Relaxed structures: P63/mmc Ti(0001) on Pm-3m CuAu3(111)

4 cells of Ti(0001) on 1 of CuAu3(111), with [1-210] along [10-1]; the film is strained by −3.5% and −3.5% in the plane and +2.2% along its normal. The learned potential PET-MAD placed the film on the substrate, for up to three pairs of terminations. DFT then relaxed up to 6 Å on each side of the interface, with the rest of the substrate held and the rest of the film rigid, and the same atoms of each slab alone.

The interface (Au15Cu5Ti20), relaxed in r2SCAN+rVV10:
40
Lattice="5.6551 0 0 -2.8276 4.8975 0 0 0 34.56" pbc="T T F"
Au 1.398 0.812 6.836
Au 4.26 0.805 6.835
Au 2.833 3.287 6.835
Cu 0.002 3.27 7.014
Au 2.827 0.01 9.215
Cu 5.649 0.004 9.187
Au 1.422 2.447 9.213
Au 4.235 2.446 9.214
Au 0 1.633 11.514
Cu 2.827 1.633 11.514
Au -1.414 4.081 11.514
Au 1.414 4.081 11.514
Au 1.41 0.821 13.821
Au 4.231 0.82 13.826
Cu -0.006 3.267 13.79
Au 2.821 3.263 13.821
Cu 5.629 0.011 16.135
Au 2.803 0.003 16.187
Au 1.383 2.463 16.181
Au 4.224 2.462 16.188
Ti -0.019 1.605 18.404
Ti 2.812 1.637 18.436
Ti -1.461 4.104 18.408
Ti 1.424 4.104 18.404
Ti 1.402 0.82 20.703
Ti 4.227 0.82 20.707
Ti -0.014 3.268 20.654
Ti 2.814 3.266 20.703
Ti -0.024 1.641 23.116
Ti 2.804 1.641 23.116
Ti -1.437 4.09 23.116
Ti 1.39 4.09 23.116
Ti 1.391 0.822 25.516
Ti 4.218 0.822 25.516
Ti -0.023 3.271 25.516
Ti 2.805 3.271 25.516
Ti -0.027 1.633 27.737
Ti 2.801 1.633 27.737
Ti -1.441 4.082 27.737
Ti 1.387 4.082 27.737

The strained slab of P63/mmc Ti(0001) alone (Ti20), relaxed in r2SCAN+rVV10:
20
Lattice="5.6551 0 0 -2.8276 4.8975 0 0 0 22.4" pbc="T T F"
Ti -0.003 1.634 6.551
Ti 2.824 1.634 6.551
Ti -1.417 4.083 6.551
Ti 1.41 4.083 6.551
Ti 1.42 0.812 8.768
Ti 4.248 0.812 8.768
Ti 0.006 3.261 8.768
Ti 2.834 3.261 8.768
Ti 0.009 1.627 11.196
Ti 2.837 1.627 11.196
Ti -1.405 4.076 11.196
Ti 1.423 4.076 11.196
Ti 1.424 0.809 13.595
Ti 4.251 0.809 13.595
Ti 0.01 3.257 13.595
Ti 2.837 3.257 13.595
Ti 0.006 1.62 15.817
Ti 2.833 1.62 15.817
Ti -1.408 4.068 15.817
Ti 1.42 4.068 15.817
